Relaxed structures: Im-3m Ta(100) on Fm-3m Xe(100)

9 cells of Ta(100) on 5 of Xe(100), with [010] along [01-3]; the film is strained by −2.1% and −2.1% in the plane and +3.0% along its normal. The learned potential PET-MAD placed the film on the substrate, for up to three pairs of terminations. DFT then relaxed up to 6 Å on each side of the interface, with the rest of the substrate held and the rest of the film rigid, and the same atoms of each slab alone.

The interface (Ta63Xe30), relaxed in r2SCAN+rVV10:
93
Lattice="4.3282 8.6563 0 -8.6563 4.3282 0 0 0 43.2" pbc="T T F"
Xe -2.187 2.17 6.829
Xe -6.515 6.498 6.829
Xe -2.187 6.498 6.829
Xe 2.141 6.498 6.829
Xe -2.187 10.826 6.829
Xe -4.339 4.323 9.987
Xe -0.011 4.323 9.987
Xe -4.339 8.651 9.987
Xe -0.011 8.651 9.987
Xe 4.317 8.651 9.987
Xe -2.164 2.164 13.107
Xe -6.492 6.492 13.107
Xe -2.164 6.492 13.107
Xe 2.164 6.492 13.107
Xe -2.164 10.82 13.107
Xe 0 0 16.167
Xe -4.328 4.328 16.167
Xe 0 4.328 16.167
Xe -4.328 8.656 16.167
Xe 0 8.656 16.167
Xe -2.153 2.18 19.323
Xe -6.482 6.493 19.304
Xe -2.161 6.48 19.308
Xe 2.196 6.498 19.298
Xe -2.135 10.817 19.31
Xe -8.633 4.326 22.441
Xe 0.021 4.375 22.434
Xe -4.294 8.646 22.438
Xe 0.049 8.682 22.428
Xe -4.336 4.339 22.567
Ta -1.377 2.895 26.485
Ta -4.263 4.346 26.472
Ta -7.149 5.795 26.486
Ta 0.066 5.791 26.484
Ta -2.813 7.23 26.485
Ta -5.708 8.674 26.483
Ta 1.51 8.673 26.484
Ta -1.384 10.115 26.485
Ta -4.263 11.556 26.484
Ta -0.656 0.737 28.022
Ta -3.544 2.182 28.017
Ta -6.426 3.626 28.017
Ta 0.786 3.625 28.022
Ta -2.1 5.064 28.017
Ta -4.982 6.508 28.017
Ta 2.229 6.509 28.021
Ta -0.655 7.952 28.023
Ta -3.543 9.394 28.022
Ta -1.378 2.902 29.681
Ta -4.263 4.346 29.679
Ta -7.147 5.788 29.68
Ta 0.065 5.788 29.682
Ta -2.82 7.229 29.681
Ta -5.705 8.673 29.681
Ta 1.508 8.674 29.682
Ta -1.378 10.117 29.681
Ta -4.262 11.559 29.681
Ta -0.657 0.738 31.436
Ta -3.542 2.181 31.436
Ta -6.428 3.624 31.436
Ta 0.786 3.624 31.436
Ta -2.099 5.066 31.436
Ta -4.985 6.509 31.436
Ta 2.229 6.509 31.436
Ta -0.657 7.952 31.436
Ta -3.542 9.394 31.436
Ta -1.381 2.901 33.154
Ta -4.266 4.344 33.154
Ta -7.152 5.787 33.154
Ta 0.062 5.787 33.154
Ta -2.823 7.229 33.154
Ta -5.709 8.672 33.154
Ta 1.505 8.672 33.154
Ta -1.381 10.115 33.154
Ta -4.266 11.558 33.154
Ta -0.661 0.737 34.852
Ta -3.547 2.179 34.852
Ta -6.432 3.622 34.852
Ta 0.782 3.622 34.852
Ta -2.104 5.065 34.852
Ta -4.989 6.507 34.852
Ta 2.224 6.507 34.852
Ta -0.661 7.95 34.852
Ta -3.547 9.393 34.852
Ta -1.384 2.902 36.358
Ta -4.269 4.345 36.358
Ta -7.155 5.787 36.358
Ta 0.059 5.787 36.358
Ta -2.827 7.23 36.358
Ta -5.712 8.673 36.358
Ta 1.502 8.673 36.358
Ta -1.384 10.116 36.358
Ta -4.269 11.558 36.358

The strained slab of Im-3m Ta(100) alone (Ta63), relaxed in r2SCAN+rVV10:
63
Lattice="4.3282 8.6563 0 -8.6563 4.3282 0 0 0 23.04" pbc="T T F"
Ta -1.379 2.902 6.558
Ta -4.265 4.345 6.558
Ta -7.149 5.787 6.558
Ta 0.064 5.787 6.558
Ta -2.822 7.23 6.558
Ta -5.707 8.672 6.558
Ta 1.506 8.673 6.558
Ta -1.379 10.116 6.558
Ta -4.264 11.558 6.558
Ta -0.657 0.737 8.103
Ta -3.543 2.18 8.103
Ta -6.428 3.623 8.104
Ta 0.785 3.623 8.103
Ta -2.1 5.066 8.103
Ta -4.986 6.508 8.104
Ta 2.228 6.508 8.103
Ta -0.658 7.951 8.103
Ta -3.543 9.394 8.104
Ta -1.379 2.901 9.767
Ta -4.264 4.344 9.768
Ta -7.15 5.787 9.768
Ta 0.064 5.787 9.767
Ta -2.821 7.23 9.768
Ta -5.707 8.673 9.768
Ta 1.507 8.672 9.767
Ta -1.379 10.115 9.768
Ta -4.264 11.558 9.768
Ta -0.658 0.737 11.518
Ta -3.543 2.18 11.518
Ta -6.428 3.623 11.518
Ta 0.785 3.623 11.518
Ta -2.1 5.065 11.518
Ta -4.986 6.508 11.518
Ta 2.228 6.508 11.518
Ta -0.658 7.951 11.518
Ta -3.543 9.393 11.518
Ta -1.381 2.9 13.236
Ta -4.267 4.343 13.236
Ta -7.152 5.786 13.236
Ta 0.061 5.786 13.236
Ta -2.824 7.228 13.236
Ta -5.71 8.671 13.236
Ta 1.504 8.671 13.236
Ta -1.381 10.114 13.236
Ta -4.267 11.557 13.236
Ta -0.662 0.735 14.933
Ta -3.547 2.178 14.933
Ta -6.433 3.621 14.933
Ta 0.781 3.621 14.933
Ta -2.105 5.064 14.933
Ta -4.99 6.506 14.933
Ta 2.223 6.506 14.933
Ta -0.662 7.949 14.933
Ta -3.547 9.392 14.933
Ta -1.385 2.901 16.439
Ta -4.27 4.344 16.439
Ta -7.156 5.787 16.439
Ta 0.058 5.786 16.439
Ta -2.827 7.229 16.439
Ta -5.713 8.672 16.439
Ta 1.501 8.672 16.439
Ta -1.385 10.115 16.439
Ta -4.27 11.557 16.439
